Relaxed structures: Rh(111) on AlF3(11−20) (rhombohedral trifluoride structure)

The metal film is strained to fit the substrate, and the learned potential PET-MAD placed it. DFT then relaxed the substrate's upper half and the film's two nearest planes, with the rest of the film rigid.

The substrate's slab alone (16 Al and 48 F atoms), relaxed in r2SCAN+rVV10:
64
Lattice="-6.9337 0 0 -0.5675 -9.9883 0 0 0 29.841" pbc="T T F"
F -4.503 -9.116 5.5
F -6.75 -5.866 5.5
F -4.22 -4.122 5.5
F -6.466 -0.872 5.5
F -2.018 -4.994 6.392
F -1.734 0 6.392
Al -4.049 -9.931 6.85
Al -7.205 -5.051 6.851
Al -3.765 -4.937 6.85
Al -6.921 -0.057 6.851
F -5.485 -4.995 7.477
F -5.201 0 7.477
F -0.776 -8.458 7.646
F -3.543 -6.525 7.646
F -0.492 -3.464 7.646
F -3.259 -1.53 7.646
F -3.602 -8.957 8.248
F -0.717 -6.025 8.249
F -3.318 -3.963 8.248
F -0.434 -1.031 8.249
F -5.626 -7.491 8.707
F -5.343 -2.497 8.707
Al -7.353 -7.519 9.167
Al -3.899 -7.463 9.167
Al -7.069 -2.525 9.167
Al -3.616 -2.469 9.167
F -2.159 -7.491 9.636
F -1.876 -2.497 9.636
F -7.094 -8.992 10.129
F -4.158 -5.99 10.129
F -6.81 -3.998 10.129
F -3.874 -0.996 10.129
F -4.276 -8.46 10.637
F -6.976 -6.522 10.637
F -3.992 -3.466 10.637
F -6.693 -1.528 10.637
F -2.018 -4.995 11.107
F -1.734 0 11.107
Al -4.039 -9.957 11.578
Al -7.213 -5.026 11.578
Al -3.755 -4.963 11.578
Al -6.93 -0.032 11.578
F -5.485 -4.994 12.027
F -5.201 0 12.027
F -0.86 -8.526 12.497
F -3.459 -6.456 12.498
F -0.577 -3.532 12.497
F -3.175 -1.462 12.498
F -3.686 -9.024 13.104
F -0.633 -5.959 13.104
F -3.402 -4.029 13.104
F -0.349 -0.965 13.104
F -5.626 -7.491 13.265
F -5.342 -2.497 13.265
Al -7.346 -7.551 13.893
Al -3.906 -7.433 13.894
Al -7.062 -2.556 13.893
Al -3.622 -2.439 13.894
F -2.159 -7.491 14.355
F -1.875 -2.497 14.355
F -6.889 -8.377 15.238
F -4.364 -6.612 15.241
F -6.605 -3.382 15.238
F -4.08 -1.618 15.241

The strained film alone (44 Rh atoms), relaxed in r2SCAN+rVV10:
44
Lattice="-6.9337 0 0 -0.5675 -9.9883 0 0 0 29.841" pbc="T T F"
Rh -2.793 -9.929 17.602
Rh -5.263 -9.021 17.602
Rh -0.799 -8.113 17.602
Rh -3.269 -7.205 17.602
Rh -5.739 -6.297 17.602
Rh -1.275 -5.389 17.602
Rh -3.744 -4.481 17.602
Rh -6.214 -3.573 17.602
Rh -1.75 -2.665 17.602
Rh -4.22 -1.757 17.602
Rh -6.69 -0.849 17.602
Rh -6.784 -9.345 19.751
Rh -2.32 -8.438 19.751
Rh -4.79 -7.529 19.751
Rh -7.259 -6.621 19.751
Rh -2.795 -5.713 19.751
Rh -5.265 -4.805 19.751
Rh -0.801 -3.897 19.751
Rh -3.271 -2.989 19.751
Rh -5.741 -2.081 19.751
Rh -1.277 -1.173 19.751
Rh -3.746 -0.265 19.751
Rh -1.367 -9.67 21.899
Rh -3.837 -8.762 21.899
Rh -6.306 -7.854 21.899
Rh -1.842 -6.946 21.899
Rh -4.312 -6.038 21.899
Rh -6.782 -5.13 21.899
Rh -2.318 -4.222 21.899
Rh -4.788 -3.314 21.899
Rh -0.324 -2.406 21.899
Rh -2.794 -1.498 21.899
Rh -5.263 -0.59 21.899
Rh -2.855 -9.973 24.086
Rh -5.325 -9.065 24.086
Rh -0.861 -8.157 24.086
Rh -3.33 -7.249 24.086
Rh -5.8 -6.341 24.086
Rh -1.336 -5.433 24.086
Rh -3.806 -4.525 24.086
Rh -6.276 -3.617 24.086
Rh -1.812 -2.709 24.086
Rh -4.282 -1.8 24.086
Rh -6.751 -0.893 24.086
